Relaxed surfaces of Y2Mn3Fe (R-3m)

Miller indices refer to the conventional cell with roughly a = 5.5 Å, c = 13.5 Å. A slab's termination, or an adsorbate's site, needn't be the most stable one. Unless it was free, the lattice is the bulk crystal's, which may come from another functional.

A (10-11) slab (12 Fe, 36 Mn and 24 Y atoms), relaxed in r2SCAN with the first 28 atoms held:
72
Lattice="10.9287 0 0 -5.5648 9.5089 0 0 0 28.7082" pbc="T T F"
Mn -0.118 4.665 12.119
Mn 5.346 4.665 12.119
Mn -2.901 9.419 12.119
Mn 2.564 9.419 12.119
Y -0.129 1.536 12.671
Y 5.335 1.536 12.671
Y -2.911 6.291 12.671
Y 2.553 6.291 12.671
Fe 2.607 1.513 14.327
Fe 8.071 1.513 14.327
Mn -1.556 3.911 14.342
Mn 1.253 3.912 14.267
Mn 3.909 3.911 14.342
Mn 6.718 3.912 14.267
Fe -0.176 6.267 14.327
Fe 5.289 6.267 14.327
Mn -4.338 8.665 14.342
Mn -1.529 8.666 14.267
Mn 1.126 8.665 14.342
Mn 3.935 8.666 14.267
Y -0.148 1.474 16.025
Y 5.317 1.474 16.025
Y -2.93 6.228 16.025
Y 2.534 6.228 16.025
Mn 2.575 3.043 16.589
Mn 8.04 3.043 16.589
Mn -0.207 7.797 16.589
Mn 5.257 7.797 16.589
Mn -0.257 1.742 7.939
Mn 2.425 6.496 7.939
Y 2.487 3.246 8.23
Y 7.662 3.221 8.234
Y -0.585 7.975 8.234
Y 5.169 8 8.23
Mn 1.351 0.653 9.725
Mn 4.033 5.407 9.725
Mn 6.75 0.65 9.787
Mn -1.496 5.404 9.787
Mn 3.958 0.74 9.914
Mn 9.411 0.744 9.868
Fe 5.289 3.035 9.93
Mn 1.164 5.499 9.868
Mn 6.64 5.494 9.914
Fe -2.958 7.79 9.93
Fe -0.126 3.158 10.006
Fe 2.556 7.913 10.006
Y 2.636 3.103 11.512
Y 8.062 3.087 11.466
Y -0.185 7.842 11.466
Y 5.318 7.857 11.512
Y -0.221 4.657 17.191
Y 5.231 4.685 17.189
Y -3.016 9.439 17.189
Y 2.461 9.412 17.191
Fe 7.982 4.654 18.68
Fe -0.264 9.409 18.68
Mn 4.006 2.274 18.777
Mn 6.643 2.3 18.753
Mn 9.382 2.256 18.79
Mn 1.135 7.01 18.79
Mn 6.688 7.028 18.777
Mn -1.604 7.054 18.753
Mn 1.2 2.278 18.862
Fe 2.556 4.551 18.854
Mn 3.882 7.032 18.862
Fe 5.238 9.305 18.854
Y 7.8 0.042 20.444
Y 5.408 4.715 20.442
Y -0.447 4.796 20.444
Y -2.838 9.47 20.442
Mn -0.118 1.305 20.886
Mn 2.564 6.059 20.886

A (10-11) slab (6 Fe, 18 Mn and 12 Y atoms), relaxed in r2SCAN with the first 12 atoms held:
36
Lattice="5.5088 0 0 0.0112 9.4323 0 0 0 28.1444" pbc="T T F"
Mn 1.423 2.254 12.119
Mn 4.183 6.97 12.119
Y 4.118 0.665 12.671
Y 1.369 5.381 12.671
Mn 1.348 0.632 14.342
Fe 0.011 3.014 14.327
Mn 2.766 3.057 14.267
Mn 4.108 5.349 14.342
Fe 2.771 7.73 14.327
Mn 0.017 7.773 14.267
Y 4.162 0.617 16.025
Y 1.413 5.333 16.025
Mn 3.912 0.634 7.947
Mn 1.163 5.35 7.947
Y 3.862 3.708 8.209
Y 1.113 8.424 8.209
Mn 0.089 1.502 9.754
Mn 2.849 6.218 9.754
Mn 1.354 3.788 9.907
Mn 4.114 8.504 9.907
Fe 2.733 1.5 9.975
Fe 5.493 6.216 9.975
Y 4.166 3.828 11.5
Y 1.417 8.545 11.5
Mn 4.181 3.773 16.593
Mn 1.433 8.489 16.593
Y 1.349 2.155 17.172
Y 4.109 6.871 17.172
Fe 2.727 4.504 18.735
Fe 5.487 9.22 18.735
Mn 4.059 2.206 18.79
Mn 0.051 4.564 18.803
Mn 1.311 6.922 18.79
Mn 2.811 9.28 18.803
Y 1.111 2.095 20.385
Y 3.872 6.813 20.385

A (0001) slab (6 Fe, 18 Mn and 12 Y atoms), relaxed in r2SCAN:
36
Lattice="5.5031 0 0 0 9.4421 0 0 0 28.7081" pbc="T T F"
Fe 0.079 9.419 8.094
Y 5.286 2.959 8.229
Y 2.803 8.01 8.176
Mn 1.48 5.416 9.81
Mn 1.462 0.802 9.925
Mn 2.648 3.072 9.927
Mn 4.241 5.514 9.853
Mn 5.469 7.789 9.917
Mn 4.125 0.742 9.993
Y 0.008 3.119 11.539
Y 2.761 7.791 11.529
Fe 0.006 6.225 12.142
Fe 2.758 1.501 12.155
Y 2.774 4.665 12.668
Y 0.024 9.388 12.663
Mn 4.135 2.278 14.321
Mn 1.383 7.001 14.325
Mn 2.672 9.332 14.348
Mn 1.384 2.224 14.392
Mn 5.423 4.612 14.365
Mn 4.134 6.942 14.386
Y 0.025 9.278 16.045
Y 2.777 4.557 16.05
Fe 0.008 3.002 16.557
Fe 2.76 7.719 16.57
Y 2.763 1.384 17.172
Y 0.012 6.153 17.183
Mn 1.376 3.759 18.72
Mn 5.402 1.431 18.784
Mn 4.215 3.7 18.788
Mn 2.72 6.155 18.798
Mn 1.491 8.43 18.858
Mn 4.234 8.527 18.9
Y 2.536 1.541 20.482
Y 0.053 5.935 20.535
Fe 2.831 4.524 20.619

A (01-12) slab (8 Fe, 24 Mn and 16 Y atoms, net moment 2.4 μB), relaxed in r2SCAN:
48
Lattice="5.5088 0 0 0 11.0061 0 0 0 30.6211" pbc="T T F"
Mn 2.763 0.908 7.771
Fe 5.492 0.781 8.057
Y 1.191 3.598 8.507
Y 1.388 9.144 8.508
Mn 3.999 2.354 9.534
Mn 4.034 5 9.625
Mn 4.09 7.729 9.645
Mn 4.11 10.416 9.595
Y 1.404 0.857 10.523
Y 1.358 6.391 10.576
Fe 2.652 3.627 11.442
Mn 0.003 3.702 11.431
Mn 0.06 9.175 11.431
Fe 2.739 9.092 11.451
Y 4.124 0.843 12.414
Y 4.119 6.357 12.502
Mn 1.413 2.231 13.399
Mn 1.341 4.985 13.407
Mn 1.422 7.729 13.429
Mn 1.352 10.47 13.387
Y 4.161 3.581 14.338
Y 4.169 9.121 14.346
Fe 0.005 0.878 15.286
Mn 2.761 0.951 15.292
Fe 0.017 6.381 15.336
Mn 2.77 6.454 15.329
Y 1.362 3.618 16.275
Y 1.37 9.084 16.283
Mn 4.109 2.226 17.192
Mn 4.179 4.967 17.234
Mn 4.118 7.735 17.222
Mn 4.19 10.488 17.214
Y 1.412 0.854 18.119
Y 1.407 6.346 18.207
Fe 2.792 3.589 19.171
Mn 5.471 3.672 19.19
Fe 2.879 9.13 19.179
Mn 0.019 9.206 19.191
Y 4.173 0.888 20.045
Y 4.127 6.36 20.098
Mn 1.441 2.226 20.976
Mn 1.422 4.913 21.026
Mn 1.497 10.503 20.996
Mn 1.532 7.857 21.087
Y 4.143 3.641 22.113
Y 4.34 9.101 22.114
Fe 0.039 6.284 22.564
Mn 2.769 6.411 22.85

A (10-14) slab (8 Fe, 24 Mn and 16 Y atoms, net moment 2.2 μB), relaxed in r2SCAN:
48
Lattice="7.6606 0 0 0 11.0061 0 0 0 26.3175" pbc="T T F"
Mn 3.771 3.699 7.888
Mn 3.62 9.144 7.864
Y 6.917 9.282 8.884
Y 6.781 3.705 8.97
Y 4.637 0.742 9.071
Mn 1.883 2.131 9.15
Y 4.804 6.43 9.087
Mn 1.955 5.015 9.18
Mn 1.901 7.731 9.283
Fe 1.965 10.426 9.447
Mn 7.636 0.908 10.419
Fe 3.914 3.604 10.371
Mn 7.617 6.441 10.506
Fe 3.824 9.076 10.468
Mn 5.741 2.229 11.664
Mn 5.763 7.724 11.729
Mn 5.71 10.441 11.7
Y 2.833 0.897 11.823
Y 0.959 3.615 11.768
Mn 5.701 4.943 11.774
Y 2.862 6.319 11.862
Y 0.872 9.079 11.859
Fe 7.651 0.863 13.115
Mn 3.787 9.176 13.073
Mn 3.858 3.673 13.244
Fe 7.655 6.366 13.203
Y 4.783 0.816 14.456
Y 6.773 3.576 14.459
Y 4.811 6.4 14.495
Y 6.686 9.119 14.549
Mn 1.943 10.446 14.544
Mn 1.882 2.221 14.588
Mn 1.935 4.938 14.617
Mn 1.903 7.732 14.654
Mn 0.027 0.937 15.812
Fe 3.82 3.573 15.849
Mn 0.009 6.411 15.899
Fe 3.731 9.107 15.947
Fe 5.68 4.923 16.871
Mn 5.743 2.228 17.035
Mn 5.69 10.518 17.138
Y 2.84 0.927 17.231
Y 3.007 6.245 17.247
Mn 5.761 7.634 17.168
Y 0.864 9.208 17.347
Y 0.727 3.779 17.434
Mn 3.874 9.202 18.43
Mn 4.024 3.641 18.453

A (02-21) slab (10 Fe, 30 Mn and 20 Y atoms, net moment 1.1 μB), relaxed in r2SCAN with the first 18 atoms held:
60
Lattice="9.4291 0 0 -3.0053 10.5074 0 0 0 27.0199" pbc="T T F"
Y 6.232 1.936 11.49
Y 4.729 7.19 11.49
Fe 1.503 0.508 12.338
Fe 0 5.762 12.338
Y 4.7 4.361 13.23
Y 3.197 9.614 13.23
Mn 7.823 3.816 13.446
Mn 6.32 9.07 13.446
Mn 8.588 1.273 13.513
Mn 7.086 6.527 13.513
Mn 3.846 1.211 13.551
Mn 2.343 6.465 13.551
Y 1.517 3.377 13.834
Y 0.015 8.631 13.834
Fe 6.217 1.949 14.682
Fe 4.715 7.203 14.682
Y 1.488 0.548 15.574
Y -0.015 5.802 15.574
Fe -1.626 8.195 8.153
Y 4.718 1.503 8.444
Y 3.289 7.101 8.413
Mn 7.62 0.868 8.936
Mn 2.508 3.648 8.943
Mn 6.177 6.187 8.859
Mn 0.804 8.86 8.948
Y 1.409 0.535 9.11
Mn 6.915 3.627 9.058
Y -0.082 5.732 9.128
Mn 5.514 8.889 9.092
Fe 4.697 4.392 10.13
Fe 3.145 9.578 10.095
Y 0.011 2.909 10.903
Y -1.459 8.168 10.95
Mn 3.128 2.349 11.113
Mn 2.361 5.167 11.063
Mn 1.618 7.629 11.107
Mn 0.855 10.376 11.096
Mn 7.095 5.055 11.265
Mn 5.592 10.32 11.25
Mn 4.617 0.07 15.844
Mn 3.08 5.292 15.813
Mn 8.537 2.633 15.854
Mn 3.869 2.691 15.88
Mn 2.388 7.933 15.895
Mn 7.007 7.886 15.902
Y 6.216 4.78 16.078
Y 4.714 10.092 16.104
Fe 1.517 3.385 17.018
Fe 0.018 8.587 17.042
Mn -0.027 1.48 18.019
Y 4.697 7.212 18.032
Y 6.258 1.988 18.078
Mn -0.826 4.126 18.053
Mn 3.916 4.122 18.136
Mn -1.558 6.666 18.071
Mn -2.206 9.427 18.071
Mn 2.204 9.306 18.158
Y 3.013 1.146 18.464
Y 1.495 6.191 18.501
Fe 6.259 4.848 18.944

A (12-32) slab (16 Fe, 48 Mn and 32 Y atoms, net moment 0.7 μB), relaxed in r2SCAN with the first 34 atoms held:
96
Lattice="9.4291 0 0 -3.0053 14.1865 0 0 0 29.2453" pbc="T T F"
Y 6.232 0.375 12.466
Y 0.015 7.468 12.466
Mn 2.343 5.33 12.915
Mn 7.086 5.376 12.858
Mn 5.555 12.423 12.915
Mn 0.868 12.469 12.858
Y 4.7 3.238 13.307
Y -1.517 10.331 13.307
Mn 7.823 2.796 13.691
Fe 4.715 6.4 13.738
Mn 1.606 9.889 13.691
Fe -1.503 13.494 13.738
Y 1.517 2.51 14.202
Y 4.729 9.603 14.202
Mn 8.588 0.417 14.594
Mn 2.371 7.511 14.594
Mn 3.846 0.372 14.651
Mn 7.058 7.465 14.651
Y -0.015 5.373 15.043
Y 3.197 12.466 15.043
Mn 3.109 4.93 15.427
Mn 6.32 12.024 15.427
Fe 6.217 1.442 15.474
Fe 0 8.535 15.474
Y 6.232 4.644 15.938
Y 0.015 11.737 15.938
Mn 3.874 2.552 16.33
Mn 7.086 9.645 16.33
Mn 8.561 2.506 16.387
Mn 2.343 9.599 16.387
Y 1.488 0.414 16.779
Y 4.7 7.507 16.779
Mn 7.823 7.065 17.163
Mn 1.606 14.158 17.163
Mn 4.259 13.182 7.872
Mn -0.842 13.369 7.894
Y 3.848 2.431 7.99
Y 6.438 11.04 8.019
Mn 6.438 3.596 8.681
Mn -0.07 10.675 8.661
Fe 9.391 0.033 8.857
Fe 3.168 7.275 8.912
Y 0.114 3.192 8.991
Y 3.098 10.341 8.968
Mn 7.02 1.206 9.363
Mn 5.525 8.257 9.507
Y 7.932 6.262 9.633
Mn 0.803 8.295 9.571
Mn 2.239 1.056 9.671
Y 1.653 13.341 9.689
Mn 1.529 5.665 10.254
Fe -1.564 9.295 10.338
Mn 4.743 12.702 10.304
Fe 4.765 2.171 10.458
Y 4.648 5.3 10.649
Y -1.55 12.442 10.774
Mn 5.553 10.351 11.049
Mn 2.371 3.228 11.065
Mn 7.12 3.29 11.209
Mn 0.864 10.36 11.204
Y -0.046 1.111 11.616
Y 3.242 8.213 11.616
Mn 3.102 0.645 12
Fe 0.024 4.318 11.962
Mn 6.334 7.716 11.955
Fe 3.204 11.375 11.98
Fe 4.739 10.662 17.228
Fe 1.527 3.527 17.264
Y 1.526 6.685 17.605
Y 4.762 13.812 17.611
Mn -0.806 4.644 18.123
Mn 3.809 4.589 18.1
Mn -2.395 11.675 18.117
Mn 2.411 11.783 18.084
Y -0.005 9.622 18.441
Y 6.214 2.513 18.482
Mn -0.041 2.154 18.947
Fe 6.258 5.701 18.905
Mn 3.184 9.317 18.882
Fe 0.039 12.802 18.927
Y 3.046 1.726 19.469
Y 6.268 8.755 19.477
Mn 3.881 6.808 19.663
Mn -2.29 13.822 19.736
Mn 2.459 13.847 19.743
Mn -0.789 6.746 19.763
Fe 1.585 7.966 20.227
Fe 7.805 0.688 20.34
Mn 4.643 4.343 20.437
Y 4.788 11.812 20.385
Mn -1.505 11.26 20.503
Y 1.596 5.118 20.566
Y 7.723 4.081 20.888
Y 1.527 11.206 20.978
Mn -0.483 8.8 21.374
Mn 3.572 8.681 21.514

A (01-15) slab (10 Fe, 30 Mn and 20 Y atoms, net moment 2 μB), relaxed in r2SCAN with the first 18 atoms held:
60
Lattice="9.4323 0 0 -3.0175 10.5039 0 0 0 27.0198" pbc="T T F"
Y -0.656 2.57 11.447
Y -2.165 7.822 11.447
Mn 4.092 3.984 12.338
Mn 2.583 9.236 12.338
Y 0.9 0.196 13.171
Y -0.609 5.448 13.171
Mn 6.385 3.216 13.438
Mn 4.876 8.468 13.438
Mn 7.19 0.685 13.452
Fe 1.712 3.268 13.47
Mn 5.681 5.937 13.452
Fe 0.203 8.52 13.47
Y 4.063 1.124 13.791
Y 2.554 6.376 13.791
Mn -0.621 2.538 14.682
Mn -2.13 7.79 14.682
Y 4.111 4.001 15.515
Y 2.602 9.253 15.515
Mn 4.1 6.858 7.781
Y 0.943 3.019 8.427
Y -0.646 8.092 8.401
Mn 7.955 0.913 8.928
Mn 5.68 8.818 8.866
Mn 7.338 3.637 8.984
Mn 6.401 6.119 8.952
Fe 1.887 6.202 9.034
Y 4.18 3.934 9.078
Y 2.561 9.356 9.055
Fe 3.187 0.926 9.157
Mn 0.859 0.128 10.017
Mn -0.561 5.479 10.007
Y 4.074 6.892 10.849
Y 5.632 1.623 10.864
Mn 1.701 4.631 11.035
Mn 2.462 2.173 11.146
Mn 0.96 7.41 11.13
Mn 0.16 9.841 11.058
Fe 4.883 9.959 11.141
Fe 6.391 4.705 11.165
Mn 1.659 1.815 15.789
Fe 6.467 1.845 15.786
Mn 0.966 4.437 15.814
Mn 0.163 7.07 15.775
Fe 4.955 7.095 15.819
Mn -0.522 9.693 15.812
Y 7.249 4.933 16.04
Y 5.767 10.217 16.078
Mn 4.067 1.091 17.009
Mn 2.616 6.385 17.063
Fe 1.617 0.378 17.896
Fe 0.291 5.706 17.856
Y -2.112 7.81 17.927
Mn 6.357 0.359 18.04
Y -0.697 2.67 17.957
Mn 5.612 3.004 17.984
Mn 4.169 8.353 18.042
Mn 4.85 5.552 18.051
Y 2.488 3.376 18.44
Y 1.02 8.786 18.473
Mn 5.862 10.26 19.125
